Relaxed structures: Fm-3m BaF2(111) on P21/m ZrSe3(001)

5 cells of BaF2(111) on 4 of ZrSe3(001), with [1-21] along [010]; the film is strained by −0.2% and −0.4% in the plane and +0.4% along its normal. The learned potential PET-MAD placed the film on the substrate, for up to three pairs of terminations. DFT then relaxed up to 6 Å on each side of the interface, with the rest of the substrate held and the rest of the film rigid, and the same atoms of each slab alone.

The interface (30 Ba, 60 F, 72 Se and 24 Zr atoms), relaxed in r2SCAN+rVV10:
186
Lattice="-7.522 0 0 -3.761 -10.8353 0 0 0 60.48" pbc="T T F"
Se -10.35 -8.68 6.579
Se -6.589 -8.68 6.579
Se -6.58 -5.603 6.554
Se -2.819 -5.603 6.554
Se -6.589 -3.263 6.579
Se -2.828 -3.263 6.579
Se -6.58 -0.185 6.554
Se -2.819 -0.185 6.554
Zr -8.465 -9.857 8.199
Zr -4.704 -9.857 8.199
Zr -8.465 -4.44 8.199
Zr -4.704 -4.44 8.199
Se -8.462 -7.146 9.186
Se -4.701 -7.146 9.186
Se -4.701 -1.728 9.186
Se -0.94 -1.728 9.186
Se -10.344 -9.858 10.182
Se -6.583 -9.858 10.182
Se -6.583 -4.44 10.182
Se -2.822 -4.44 10.182
Zr -6.582 -7.147 11.168
Zr -2.821 -7.147 11.168
Zr -6.582 -1.729 11.168
Zr -2.821 -1.729 11.168
Se -8.462 -8.345 12.772
Se -4.701 -8.345 12.772
Se -8.462 -5.992 12.829
Se -4.701 -5.992 12.829
Se -8.462 -2.928 12.772
Se -4.701 -2.928 12.772
Se -4.701 -0.574 12.829
Se -0.94 -0.574 12.829
Se -10.343 -9.779 16.009
Se -6.582 -9.779 16.009
Se -6.582 -4.362 16.009
Se -2.821 -4.362 16.009
Se -6.582 -7.425 16.066
Se -2.821 -7.425 16.066
Se -6.582 -2.008 16.066
Se -2.821 -2.008 16.066
Zr -8.462 -8.624 17.671
Zr -4.701 -8.624 17.671
Zr -8.462 -3.206 17.671
Zr -4.701 -3.206 17.671
Se -8.462 -5.911 18.643
Se -4.701 -5.911 18.643
Se -4.701 -0.493 18.643
Se -0.94 -0.493 18.643
Se -10.343 -8.626 19.659
Se -6.582 -8.626 19.659
Se -6.582 -3.208 19.659
Se -2.821 -3.208 19.659
Zr -6.582 -5.913 20.632
Zr -2.821 -5.913 20.632
Zr -6.582 -0.495 20.632
Zr -2.821 -0.495 20.632
Se -8.462 -7.112 22.236
Se -4.701 -7.112 22.236
Se -4.701 -1.694 22.236
Se -0.94 -1.694 22.236
Se -8.462 -10.175 22.293
Se -4.701 -10.175 22.293
Se -8.462 -4.758 22.293
Se -4.701 -4.758 22.293
Se -10.343 -8.545 25.473
Se -6.582 -8.545 25.473
Se -6.582 -6.191 25.53
Se -2.821 -6.191 25.53
Se -6.582 -3.128 25.473
Se -2.821 -3.128 25.473
Se -6.582 -0.774 25.53
Se -2.821 -0.774 25.53
Zr -8.462 -7.39 27.135
Zr -4.701 -7.39 27.135
Zr -4.701 -1.972 27.135
Zr -0.94 -1.972 27.135
Se -8.465 -10.096 28.102
Se -4.701 -10.097 28.102
Se -8.461 -4.677 28.102
Se -4.701 -4.681 28.101
Se -6.58 -7.393 29.122
Se -2.823 -7.389 29.123
Se -6.584 -1.974 29.123
Se -2.818 -1.971 29.122
Zr -10.342 -10.097 30.093
Zr -6.586 -10.1 30.092
Zr -6.581 -4.691 30.092
Zr -2.82 -4.67 30.092
Se -8.458 -8.93 31.736
Se -4.712 -8.927 31.712
Se -8.48 -5.877 31.681
Se -4.681 -5.838 31.75
Se -4.715 -3.491 31.691
Se -4.702 -0.443 31.719
Se -0.945 -0.436 31.715
Se -8.44 -3.531 31.757
F -6.749 -10.199 34.42
F -2.997 -8.026 34.41
F -6.765 -5.86 34.428
F -3.003 -3.71 34.43
F -6.755 -1.54 34.402
Ba -9.269 -10.201 35.246
Ba -5.508 -8.029 35.246
Ba -1.746 -1.537 35.238
Ba -9.276 -5.87 35.26
Ba -5.515 -3.697 35.259
F -4.249 -10.202 36.147
F -8.015 -8.037 36.155
F -4.258 -5.868 36.162
F -8.017 -3.698 36.159
F -4.253 -1.53 36.152
F -9.271 -10.201 37.88
F -5.509 -8.035 37.881
F -9.271 -5.868 37.89
F -5.51 -3.697 37.89
F -1.748 -1.531 37.877
Ba -4.254 -10.201 38.803
Ba -8.015 -8.034 38.806
Ba -4.256 -5.867 38.809
Ba -8.017 -3.698 38.808
Ba -4.253 -1.531 38.805
F -6.76 -10.2 39.702
F -2.999 -8.033 39.702
F -6.76 -5.866 39.702
F -2.999 -3.699 39.702
F -6.76 -1.532 39.702
F -4.255 -10.199 41.475
F -8.015 -8.032 41.475
F -4.255 -5.865 41.475
F -8.015 -3.698 41.475
F -4.255 -1.531 41.475
Ba -6.761 -10.2 42.372
Ba -3 -8.033 42.372
Ba -6.761 -5.866 42.372
Ba -3 -3.699 42.372
Ba -6.761 -1.532 42.372
F -9.268 -10.2 43.269
F -5.507 -8.033 43.269
F -9.268 -5.866 43.269
F -5.507 -3.699 43.269
F -1.746 -1.532 43.269
F -6.762 -10.199 45.042
F -3.001 -8.032 45.042
F -6.762 -5.865 45.042
F -3.001 -3.698 45.042
F -6.762 -1.531 45.042
Ba -9.268 -10.2 45.939
Ba -5.507 -8.033 45.939
Ba -9.268 -5.866 45.939
Ba -5.507 -3.699 45.939
Ba -1.746 -1.532 45.939
F -4.253 -10.2 46.835
F -8.014 -8.033 46.835
F -4.253 -5.866 46.835
F -8.014 -3.699 46.835
F -4.253 -1.532 46.835
F -9.269 -10.199 48.609
F -5.508 -8.032 48.609
F -9.269 -5.865 48.609
F -5.508 -3.698 48.609
F -1.747 -1.531 48.609
Ba -4.258 -10.2 49.517
Ba -8.018 -8.033 49.517
Ba -4.258 -5.866 49.517
Ba -8.018 -3.699 49.517
Ba -4.258 -1.532 49.517
F -6.759 -10.199 50.432
F -2.998 -8.031 50.432
F -6.759 -5.864 50.432
F -2.998 -3.697 50.432
F -6.759 -1.53 50.432
F -4.256 -10.201 52.165
F -8.017 -8.034 52.165
F -4.256 -5.867 52.165
F -8.017 -3.7 52.165
F -4.256 -1.533 52.165
Ba -6.763 -10.203 53.08
Ba -3.002 -8.036 53.08
Ba -6.763 -5.869 53.08
Ba -3.002 -3.702 53.08
Ba -6.763 -1.535 53.08
F -9.267 -10.199 53.914
F -5.506 -8.032 53.914
F -9.267 -5.865 53.914
F -5.506 -3.698 53.914
F -1.745 -1.531 53.914

The strained slab of Fm-3m BaF2(111) alone (30 Ba and 60 F atoms), relaxed in r2SCAN+rVV10:
90
Lattice="-7.522 0 0 -3.761 -10.8353 0 0 0 33.6" pbc="T T F"
F -6.762 -10.205 7.04
F -3 -8.038 7.04
F -6.763 -5.872 7.043
F -3.002 -3.705 7.043
F -6.761 -1.536 7.044
Ba -9.272 -10.206 7.875
Ba -5.511 -8.04 7.875
Ba -9.272 -5.873 7.875
Ba -5.51 -3.705 7.878
Ba -1.75 -1.538 7.877
F -4.253 -10.204 8.789
F -8.016 -8.039 8.789
F -4.253 -5.873 8.79
F -8.015 -3.704 8.792
F -4.254 -1.537 8.792
F -9.271 -10.201 10.524
F -5.51 -8.034 10.524
F -9.269 -5.867 10.524
F -5.507 -3.701 10.526
F -1.748 -1.532 10.525
Ba -4.255 -10.201 11.441
Ba -8.017 -8.034 11.44
Ba -4.255 -5.866 11.441
Ba -8.017 -3.699 11.441
Ba -4.255 -1.532 11.441
F -6.76 -10.2 12.348
F -2.999 -8.033 12.348
F -6.76 -5.866 12.348
F -2.999 -3.699 12.348
F -6.76 -1.532 12.348
F -4.254 -10.199 14.121
F -8.015 -8.032 14.121
F -4.254 -5.865 14.121
F -8.015 -3.698 14.121
F -4.254 -1.53 14.121
Ba -6.761 -10.199 15.018
Ba -3 -8.032 15.018
Ba -6.761 -5.865 15.018
Ba -3 -3.698 15.018
Ba -6.761 -1.531 15.018
F -9.267 -10.2 15.914
F -5.506 -8.033 15.914
F -9.267 -5.866 15.914
F -5.506 -3.699 15.914
F -1.745 -1.532 15.914
F -6.761 -10.199 17.688
F -3 -8.032 17.688
F -6.761 -5.865 17.688
F -3 -3.698 17.688
F -6.761 -1.53 17.688
Ba -9.268 -10.199 18.585
Ba -5.507 -8.032 18.585
Ba -9.268 -5.865 18.585
Ba -5.507 -3.698 18.585
Ba -1.746 -1.531 18.585
F -4.253 -10.2 19.481
F -8.014 -8.033 19.481
F -4.253 -5.866 19.481
F -8.014 -3.699 19.481
F -4.253 -1.532 19.481
F -9.269 -10.199 21.254
F -5.508 -8.032 21.254
F -9.269 -5.865 21.254
F -5.508 -3.698 21.254
F -1.747 -1.53 21.254
Ba -4.257 -10.2 22.162
Ba -8.018 -8.033 22.162
Ba -4.257 -5.866 22.162
Ba -8.018 -3.699 22.162
Ba -4.257 -1.531 22.162
F -6.759 -10.198 23.078
F -2.998 -8.031 23.078
F -6.759 -5.864 23.078
F -2.998 -3.697 23.078
F -6.759 -1.53 23.078
F -4.255 -10.201 24.811
F -8.016 -8.034 24.811
F -4.255 -5.867 24.811
F -8.016 -3.7 24.811
F -4.255 -1.532 24.811
Ba -6.762 -10.202 25.726
Ba -3.001 -8.035 25.726
Ba -6.762 -5.868 25.726
Ba -3.001 -3.701 25.726
Ba -6.762 -1.534 25.726
F -9.267 -10.199 26.56
F -5.506 -8.032 26.56
F -9.267 -5.864 26.56
F -5.506 -3.698 26.56
F -1.745 -1.53 26.56
